Relaxed surfaces of CuAlTe2 (I-42d)

Miller indices refer to the conventional cell with roughly a = 6.0 Å, c = 11.9 Å. A slab's termination, or an adsorbate's site, needn't be the most stable one. Unless it was free, the lattice is the bulk crystal's, which may come from another functional.

A (110) slab (6 Al, 6 Cu and 12 Te atoms), relaxed in r2SCAN+rVV10:
24
Lattice="7.3356 0 0 -2.4034 6.9307 0 0 0 24.9714" pbc="T T F"
Te 3.772 2.694 6.773
Te -1.188 6.139 7.142
Cu 5.819 3.693 7.806
Al 3.348 0.5 7.934
Cu 2.682 3.127 9.04
Te 0.139 2.562 9.327
Te 2.491 5.845 9.298
Al 4.911 6.855 9.315
Te 3.76 2.509 11.325
Cu 1.29 6.85 11.339
Al -1.105 3.425 11.476
Te -1.154 6.057 11.497
Al 2.562 3.425 13.495
Te 2.513 6.057 13.475
Te 0.092 2.509 13.647
Cu 4.958 6.85 13.632
Te 3.807 2.562 15.645
Te -1.177 5.845 15.673
Al 1.243 6.855 15.657
Cu -0.986 3.127 15.931
Al 7.016 0.5 17.037
Cu 2.151 3.693 17.165
Te 2.48 6.139 17.829
Te 0.104 2.694 18.198

A (100) slab (8 Al, 8 Cu and 16 Te atoms), relaxed in r2SCAN+rVV10:
32
Lattice="6.0151 0 0 0 11.9534 0 0 0 26.2901" pbc="T T F"
Te 1.774 7.689 8.343
Cu 0.002 0.078 8.502
Te 4.398 10.251 8.525
Te 1.764 1.731 8.565
Te 4.514 4.467 8.646
Al 0.258 6.118 9.503
Cu 2.774 5.982 10.022
Cu 5.99 8.663 9.957
Al 3.06 11.857 10.029
Al 5.938 2.812 10.11
Te 1.343 10.417 11.513
Te 4.434 7.388 11.608
Te 1.447 4.459 11.65
Te 4.448 1.405 11.751
Al 2.895 9.044 13.054
Cu 0.066 11.934 13.11
Cu 3.074 3.008 13.18
Al 5.902 5.897 13.236
Te 1.441 1.583 14.539
Te 4.454 10.483 14.64
Te 1.427 7.554 14.682
Te 4.351 4.525 14.777
Al 2.93 0.176 16.18
Al 0.052 3.085 16.262
Cu 2.982 6.279 16.333
Cu 5.782 8.96 16.268
Al 3.266 8.824 16.787
Te 1.507 10.474 17.644
Te 4.771 1.258 17.725
Cu 3.009 2.91 17.788
Te 1.39 4.691 17.765
Te 4.782 7.253 17.947

A (110) slab (10 Al, 10 Cu and 20 Te atoms), relaxed in r2SCAN+rVV10 with the first 16 atoms held:
40
Lattice="7.3356 0 0 -2.4034 6.9307 0 0 0 33.478" pbc="T T F"
Cu 0 0 13.549
Al 2.466 3.465 13.549
Te 2.504 6.096 13.51
Te -0.007 2.567 13.588
Te -1.209 6.033 15.637
Al 3.668 0 15.676
Te 3.706 2.631 15.715
Cu -1.202 3.465 15.676
Al 0 0 17.802
Te 0.038 2.631 17.763
Cu 2.466 3.465 17.802
Te 2.459 6.033 17.841
Cu 3.668 0 19.929
Te 3.661 2.567 19.89
Al -1.202 3.465 19.929
Te -1.163 6.096 19.968
Te 3.702 2.752 6.796
Te -1.235 6.198 7.113
Cu 5.764 3.76 7.783
Al 3.308 0.536 7.922
Cu 2.631 3.187 9.075
Te 0.082 2.622 9.293
Te 2.451 5.907 9.319
Al 4.87 6.919 9.29
Te 3.69 2.565 11.37
Al -1.175 3.488 11.428
Cu 1.272 6.907 11.381
Te -1.179 6.116 11.46
Al 2.493 3.488 22.05
Te 2.489 6.116 22.018
Te 0.022 2.565 22.108
Cu 4.94 6.907 22.097
Te 3.75 2.622 24.185
Te -1.217 5.907 24.159
Al 1.202 6.919 24.188
Cu -1.037 3.187 24.403
Al 6.976 0.536 25.556
Cu 2.096 3.76 25.695
Te 2.433 6.198 26.365
Te 0.034 2.752 26.682
